Relaxed structures: Imm2 Cu2SnTe3(010) on I4/mcm Nb5Ge3(110)

4 cells of Cu2SnTe3(010) on 3 of Nb5Ge3(110), with [101] along [1-1-1]; the film is strained by +3.7% and +1.4% in the plane and −2.0% along its normal. The learned potential PET-MAD placed the film on the substrate, for up to three pairs of terminations. DFT then relaxed up to 6 Å on each side of the interface, with the rest of the substrate held and the rest of the film rigid, and the same atoms of each slab alone.

The interface (16 Cu, 36 Ge, 60 Nb, 8 Sn and 24 Te atoms), relaxed in r2SCAN+rVV10:
144
Lattice="-2.5615 7.1854 0 -12.8075 -7.1854 0 0 0 38.4" pbc="T T F"
Ge -14.085 0.003 6.512
Ge -11.527 0.001 6.516
Ge -8.962 0.003 6.512
Ge -6.404 0.001 6.516
Ge -3.839 0.003 6.512
Ge -1.281 0.001 6.516
Nb -10.242 -5.068 7.569
Ge -12.806 -3.594 7.634
Ge -7.683 -3.594 7.634
Nb -10.24 -2.115 7.569
Nb -5.117 -2.115 7.569
Nb -7.68 2.117 7.569
Nb -2.557 2.117 7.569
Ge -5.122 3.591 7.634
Nb -2.556 5.07 7.569
Nb -12.806 -6.118 8.668
Nb -12.804 -1.071 8.668
Nb -7.681 -1.071 8.668
Nb -2.558 -1.071 8.668
Nb -10.245 1.068 8.668
Nb -5.122 1.068 8.668
Nb -14.081 -3.593 10.061
Nb -11.538 -3.592 10.06
Nb -8.958 -3.593 10.061
Nb -6.415 -3.592 10.06
Ge -10.248 -1.216 10.08
Ge -5.125 -1.216 10.08
Ge -12.811 1.217 10.078
Ge -7.688 1.217 10.078
Ge -2.565 1.217 10.078
Nb -6.397 3.593 10.061
Nb -3.854 3.594 10.06
Ge -2.563 5.97 10.08
Nb -12.81 -6.134 11.535
Nb -12.809 -1.048 11.534
Nb -7.686 -1.048 11.534
Nb -2.563 -1.048 11.534
Nb -10.248 1.051 11.535
Nb -5.125 1.051 11.535
Ge -12.807 -3.593 12.451
Ge -7.684 -3.593 12.451
Ge -5.123 3.593 12.451
Nb -10.246 -5.044 12.616
Nb -10.246 -2.142 12.616
Nb -5.123 -2.142 12.616
Nb -7.684 2.142 12.616
Nb -2.562 2.142 12.616
Nb -2.562 5.044 12.616
Ge -14.088 0 13.667
Ge -11.527 0 13.667
Ge -8.965 0 13.667
Ge -6.404 0 13.667
Ge -3.842 0 13.667
Ge -1.281 0 13.667
Nb -12.818 -5.051 14.736
Nb -12.805 -2.129 14.723
Nb -7.679 -2.13 14.727
Nb -10.259 2.131 14.701
Nb -5.136 2.135 14.704
Nb -5.107 5.054 14.72
Ge -7.694 3.59 14.85
Ge -10.246 -3.596 14.864
Ge -2.577 3.595 14.88
Nb -10.252 -1.059 15.817
Nb -5.114 -1.064 15.811
Nb -2.544 1.043 15.839
Nb -12.801 1.052 15.823
Nb -7.692 1.054 15.804
Nb -2.563 6.149 15.844
Nb -14.079 -3.59 17.231
Nb -11.524 -3.581 17.235
Nb -8.957 -3.574 17.233
Nb -6.392 -3.581 17.238
Ge -10.228 1.238 17.231
Ge -5.128 1.206 17.214
Nb -6.393 3.583 17.197
Ge -12.787 -5.954 17.315
Ge -2.557 -1.251 17.296
Ge -12.834 -1.209 17.287
Ge -7.677 -1.193 17.286
Nb -3.824 3.577 17.283
Nb -10.298 -1.013 18.674
Nb -5.049 -1.032 18.679
Nb -12.733 1.063 18.741
Nb -2.549 1.055 18.683
Nb -7.69 1.029 18.754
Nb -2.651 6.167 18.751
Ge -10.28 -3.499 19.613
Ge -7.586 3.652 19.581
Nb -5.113 2.118 19.667
Nb -10.286 2.183 19.692
Ge -2.435 3.63 19.668
Nb -12.843 -4.963 19.813
Nb -7.662 -2.21 19.757
Nb -12.709 -2.123 19.789
Nb -5.093 5.05 19.812
Cu -8.982 -0.051 20.834
Te -14.056 -0.021 21.037
Cu -1.369 0.084 20.97
Te -6.237 -0.077 21.069
Cu -9.986 -5.045 21.424
Cu -7.902 2.128 21.398
Te -4.157 3.309 21.913
Te -7.65 -3.967 22.17
Sn -11.963 -1.941 22.807
Sn -4.105 -1.563 22.941
Sn -1.38 2.099 22.864
Te -9.273 -1.015 23.172
Te -1.397 -0.723 23.509
Te -11.361 -4.62 23.554
Te -6.611 2.715 23.594
Sn -8.801 1.321 24.841
Cu -7.777 -1.621 25.363
Te -12.992 -0.952 25.366
Te -5.347 -0.795 25.449
Te -2.682 2.798 25.438
Cu -5.038 1.768 25.539
Cu -2.609 5.362 25.516
Cu -10.312 -5.612 25.65
Te -8.213 -4.178 25.833
Te -11.852 -4.421 27.328
Te -9.291 -0.829 27.328
Te -1.606 -0.829 27.328
Te -6.729 2.764 27.328
Cu -11.684 -1.833 27.46
Cu -4 -1.833 27.46
Cu -9.123 1.76 27.46
Cu -1.438 1.76 27.46
Sn -10.545 -5.328 29.621
Sn -7.984 -1.735 29.621
Te -12.889 -1.001 29.613
Te -5.205 -1.001 29.613
Sn -5.422 1.858 29.621
Te -10.328 2.592 29.613
Te -2.643 2.592 29.613
Sn -2.861 5.45 29.621
Cu -11.3 -2.112 31.235
Cu -8.738 1.481 31.235
Cu -1.054 1.48 31.235
Cu -6.177 5.073 31.235
Te -11.753 -4.498 31.941
Te -9.191 -0.905 31.941
Te -6.63 2.687 31.941
Te -4.068 6.28 31.941

The strained slab of Imm2 Cu2SnTe3(010) alone (16 Cu, 8 Sn and 24 Te atoms), relaxed in r2SCAN+rVV10:
48
Lattice="-2.5615 7.1854 0 -12.8075 -7.1854 0 0 0 24" pbc="T T F"
Te -12.994 -0.843 6.54
Te -5.309 -0.843 6.539
Te -10.432 2.749 6.539
Te -2.748 2.75 6.54
Cu -7.398 -2.064 7.236
Cu -12.521 1.529 7.236
Cu -4.837 1.529 7.236
Cu -2.275 5.122 7.236
Te -11.555 -4.556 8.844
Te -8.993 -0.963 8.843
Te -6.432 2.63 8.844
Te -3.87 6.222 8.844
Sn -11.781 -1.69 8.855
Sn -4.096 -1.69 8.855
Sn -9.22 1.903 8.855
Sn -1.535 1.903 8.855
Cu -10.353 -5.376 10.994
Cu -7.792 -1.783 10.994
Cu -5.23 1.81 10.994
Cu -2.669 5.402 10.994
Te -7.962 -4.367 11.14
Te -13.085 -0.775 11.14
Te -5.401 -0.774 11.139
Te -2.839 2.818 11.14
Te -11.801 -4.376 12.881
Te -9.239 -0.783 12.881
Te -1.555 -0.783 12.881
Te -6.678 2.809 12.881
Cu -11.633 -1.787 13.013
Cu -3.948 -1.787 13.013
Cu -9.071 1.805 13.013
Cu -1.387 1.805 13.013
Sn -10.494 -5.282 15.174
Sn -7.932 -1.69 15.174
Te -12.838 -0.956 15.166
Te -5.153 -0.955 15.166
Sn -5.371 1.903 15.174
Te -10.276 2.637 15.166
Te -2.592 2.637 15.166
Sn -2.809 5.496 15.174
Cu -11.248 -2.067 16.788
Cu -8.687 1.526 16.788
Cu -1.002 1.526 16.788
Cu -6.125 5.119 16.788
Te -11.701 -4.453 17.494
Te -9.14 -0.86 17.494
Te -6.578 2.733 17.494
Te -4.017 6.325 17.494

The interface (16 Cu, 36 Ge, 60 Nb, 8 Sn and 24 Te atoms), relaxed in r2SCAN+rVV10:
144
Lattice="-2.5615 7.1854 0 -12.8075 -7.1854 0 0 0 40.32" pbc="T T F"
Ge -11.529 -0.001 7.119
Ge -6.406 -0.001 7.119
Ge -1.283 -0.001 7.119
Nb -10.267 -5.06 8.069
Ge -12.799 -3.594 8.092
Ge -7.676 -3.594 8.092
Nb -10.219 -2.125 8.072
Nb -5.096 -2.125 8.072
Nb -7.706 2.125 8.069
Nb -2.583 2.125 8.069
Ge -5.115 3.591 8.092
Nb -2.534 5.061 8.072
Nb -12.727 -6.127 9.148
Nb -12.876 -1.06 9.147
Nb -7.753 -1.06 9.147
Nb -2.63 -1.06 9.147
Nb -10.166 1.058 9.148
Nb -5.043 1.058 9.148
Nb -14.079 -3.585 10.516
Nb -11.534 -3.6 10.521
Nb -8.956 -3.585 10.516
Nb -8.973 3.585 10.521
Nb -6.395 3.6 10.516
Nb -3.85 3.585 10.521
Ge -10.279 -1.218 10.561
Ge -5.156 -1.218 10.561
Ge -12.774 1.219 10.56
Ge -7.651 1.219 10.56
Ge -2.527 1.219 10.56
Ge -2.595 5.967 10.561
Nb -12.802 -6.132 11.996
Nb -12.815 -1.052 11.997
Nb -7.692 -1.052 11.997
Nb -2.569 -1.052 11.997
Nb -10.241 1.054 11.996
Nb -5.118 1.054 11.996
Ge -12.807 -3.593 12.921
Ge -7.684 -3.593 12.921
Ge -5.123 3.593 12.921
Nb -10.246 -5.044 13.086
Nb -10.246 -2.142 13.086
Nb -5.123 -2.142 13.086
Nb -7.684 2.142 13.086
Nb -2.562 2.142 13.086
Nb -2.562 5.044 13.086
Ge -14.088 0 14.137
Ge -11.527 0 14.137
Ge -8.965 0 14.137
Ge -6.404 0 14.137
Ge -3.842 0 14.137
Ge -1.281 0 14.137
Nb -12.807 -5.044 15.188
Nb -12.807 -2.142 15.188
Nb -7.684 -2.142 15.188
Nb -10.246 2.142 15.188
Nb -5.123 2.142 15.188
Nb -5.123 5.044 15.188
Ge -10.246 -3.593 15.353
Ge -7.684 3.593 15.353
Ge -2.562 3.593 15.353
Nb -5.121 -1.051 16.284
Nb -10.266 -1.043 16.268
Nb -12.788 1.049 16.277
Nb -2.557 1.039 16.289
Nb -7.684 1.052 16.291
Nb -2.553 6.12 16.289
Ge -12.759 -6.007 17.717
Nb -11.52 -3.603 17.691
Nb -8.954 -3.588 17.705
Nb -6.401 -3.567 17.731
Ge -12.833 -1.264 17.737
Ge -7.725 -1.201 17.735
Ge -10.199 1.231 17.719
Ge -5.115 1.203 17.735
Nb -1.266 3.546 17.7
Ge -2.541 -1.218 17.764
Nb -6.397 3.583 17.758
Nb -3.82 3.578 17.788
Nb -12.699 1.048 19.063
Nb -5.213 -1.073 19.167
Nb -10.339 -1.027 19.186
Nb -7.67 1.038 19.192
Nb -2.47 1.049 19.235
Nb -2.513 6.141 19.242
Ge -10.326 -3.601 20.059
Nb -12.79 -5.041 20.167
Nb -7.714 -2.163 20.236
Nb -10.321 2.169 20.225
Ge -7.7 3.62 20.16
Ge -2.388 3.606 20.176
Nb -12.735 -2.16 20.254
Nb -5.196 2.089 20.255
Nb -5.045 5.006 20.298
Ge -3.821 -0.033 21.21
Ge -9.319 0.047 21.321
Ge -13.63 0.135 21.325
Te -6.516 -0.125 21.687
Te -0.996 -0.019 21.659
Cu -10.36 -1.999 21.931
Cu -7.982 2.042 21.957
Cu -11 -4.597 22.201
Te -8.484 -3.842 22.68
Te -4.668 3.374 22.654
Cu -3.116 -1.52 22.876
Sn -13.177 -1.76 24.021
Te -12.367 -4.574 24.447
Sn -5.365 -1.792 24.363
Sn -2.503 1.969 24.39
Te -10.339 -1.104 24.488
Te -7.458 2.424 24.532
Sn -10.159 1.722 24.865
Te -2.638 -0.802 25.214
Cu -8.96 -1.881 26.646
Cu -11.478 -5.535 26.696
Te -14.081 -0.916 26.699
Te -6.556 -0.947 26.804
Cu -6.244 1.625 26.763
Te -3.884 2.728 26.781
Te -9.145 -4.437 26.908
Cu -3.577 5.236 26.894
Te -12.928 -4.489 28.561
Te -10.366 -0.896 28.561
Te -2.682 -0.896 28.561
Te -7.805 2.697 28.561
Cu -12.76 -1.9 28.693
Cu -5.075 -1.9 28.693
Cu -10.198 1.693 28.693
Cu -2.514 1.693 28.693
Te -8.842 -4.661 30.846
Te -13.965 -1.068 30.846
Te -6.28 -1.068 30.846
Te -3.719 2.525 30.846
Sn -11.621 -5.395 30.854
Sn -9.059 -1.802 30.854
Sn -6.498 1.791 30.854
Sn -3.936 5.383 30.854
Cu -12.375 -2.179 32.468
Cu -4.691 -2.179 32.468
Cu -9.814 1.413 32.468
Cu -2.129 1.413 32.468
Te -12.829 -4.565 33.174
Te -10.267 -0.972 33.174
Te -2.583 -0.973 33.174
Te -7.705 2.62 33.174

The interface (16 Cu, 36 Ge, 60 Nb, 8 Sn and 24 Te atoms), relaxed in r2SCAN+rVV10:
144
Lattice="-2.5615 7.1854 0 -12.8075 -7.1854 0 0 0 40.32" pbc="T T F"
Ge -12.8 -3.596 7.236
Ge -7.677 -3.596 7.236
Ge -5.116 3.59 7.236
Nb -10.24 -4.971 7.312
Nb -10.243 -2.228 7.324
Nb -5.12 -2.228 7.324
Nb -7.679 2.214 7.312
Nb -2.556 2.214 7.312
Nb -2.559 4.957 7.324
Nb -12.804 -6.113 8.318
Nb -12.8 -1.07 8.313
Nb -7.677 -1.07 8.313
Nb -2.554 -1.07 8.313
Nb -10.243 1.072 8.318
Nb -5.12 1.072 8.318
Nb -14.086 -3.594 9.689
Nb -11.531 -3.593 9.692
Nb -8.963 -3.594 9.689
Nb -6.408 -3.593 9.692
Ge -10.249 -1.214 9.736
Ge -5.126 -1.214 9.736
Ge -12.81 1.214 9.735
Ge -7.687 1.214 9.735
Ge -2.564 1.214 9.735
Nb -6.401 3.592 9.689
Nb -3.846 3.592 9.692
Ge -2.564 5.972 9.736
Nb -12.809 -6.132 11.153
Nb -12.809 -1.052 11.153
Nb -7.686 -1.052 11.153
Nb -2.563 -1.052 11.153
Nb -10.248 1.053 11.153
Nb -5.125 1.053 11.153
Ge -12.807 -3.593 12.09
Ge -7.684 -3.593 12.09
Ge -5.123 3.593 12.09
Nb -10.246 -5.044 12.255
Nb -10.246 -2.142 12.255
Nb -5.123 -2.142 12.255
Nb -7.684 2.142 12.255
Nb -2.562 2.142 12.255
Nb -2.562 5.044 12.255
Ge -14.088 0 13.306
Ge -11.527 0 13.306
Ge -8.965 0 13.306
Ge -6.404 0 13.306
Ge -3.842 0 13.306
Ge -1.281 0 13.306
Nb -12.807 -5.044 14.358
Nb -12.807 -2.142 14.358
Nb -7.684 -2.142 14.358
Nb -10.246 2.142 14.358
Nb -5.123 2.142 14.358
Nb -5.123 5.044 14.358
Ge -10.246 -3.593 14.522
Ge -7.684 3.593 14.522
Ge -2.562 3.593 14.522
Nb -2.552 1.051 15.447
Nb -2.569 6.133 15.447
Nb -10.25 -1.051 15.453
Nb -5.128 -1.055 15.457
Nb -12.811 1.05 15.459
Nb -7.677 1.054 15.454
Ge -12.801 -5.96 16.923
Nb -11.53 -3.589 16.878
Nb -8.971 -3.599 16.932
Nb -6.405 -3.584 16.923
Ge -12.802 -1.214 16.902
Ge -7.701 -1.217 16.936
Ge -2.57 -1.22 16.898
Ge -10.244 1.21 16.902
Ge -5.11 1.212 16.924
Nb -6.406 3.585 16.867
Nb -3.844 3.595 16.869
Nb -1.282 3.588 16.899
Nb -10.264 -1.065 18.34
Nb -5.156 -1.069 18.348
Nb -12.783 1.066 18.328
Nb -7.673 1.075 18.345
Nb -2.514 1.057 18.328
Nb -2.585 6.124 18.306
Ge -10.355 -3.545 19.301
Ge -7.573 3.587 19.314
Ge -2.644 3.582 19.295
Nb -12.821 -2.148 19.413
Nb -5.095 2.139 19.441
Nb -10.275 2.16 19.414
Nb -5.09 5.002 19.382
Nb -12.843 -5.043 19.485
Nb -7.675 -2.101 19.523
Ge -14.114 -0.06 20.418
Ge -3.777 -0.121 20.379
Ge -6.393 0.024 20.437
Ge -11.479 -0.099 20.511
Ge -1.292 -0.147 20.541
Ge -8.986 0.093 20.483
Cu -10.155 -5.179 21.044
Cu -3.811 3.76 21.567
Te -13.839 -3.472 21.783
Te -7.703 -3.679 21.891
Cu -12.77 -5.91 22.035
Cu -7.688 -1.069 22.151
Te -4.637 1.381 22.352
Te -12.269 0.2 23.027
Sn -7.681 3.505 23.854
Te -4.734 4.403 24.122
Sn -2.595 0.09 24.241
Te -7.428 0.416 24.283
Sn -12.752 -3.49 24.497
Te -9.971 -3.071 24.481
Te -12.666 -6.357 24.589
Sn -10.095 -0.257 24.695
Te -6.263 -2.898 26.44
Cu -3.77 3.438 26.406
Cu -6.231 -0.289 26.523
Cu -8.687 -3.765 26.583
Cu -13.86 -0.204 26.617
Te -3.899 0.842 26.622
Te -14.201 -2.722 26.73
Te -11.551 0.863 26.77
Te -12.832 -6.377 28.382
Te -10.271 -2.784 28.382
Te -7.709 0.809 28.382
Te -5.148 4.402 28.382
Cu -12.664 -3.788 28.514
Cu -10.103 -0.195 28.514
Cu -2.418 -0.195 28.514
Cu -7.541 3.397 28.514
Sn -8.964 -3.69 30.675
Te -13.869 -2.956 30.667
Te -6.185 -2.956 30.667
Sn -14.087 -0.097 30.675
Sn -6.402 -0.097 30.675
Te -11.308 0.637 30.667
Te -3.623 0.637 30.667
Sn -3.841 3.495 30.675
Cu -12.28 -4.067 32.288
Cu -9.718 -0.475 32.288
Cu -2.034 -0.475 32.288
Cu -7.157 3.118 32.288
Te -12.733 -6.453 32.995
Te -10.171 -2.861 32.995
Te -7.61 0.732 32.995
Te -5.049 4.325 32.995
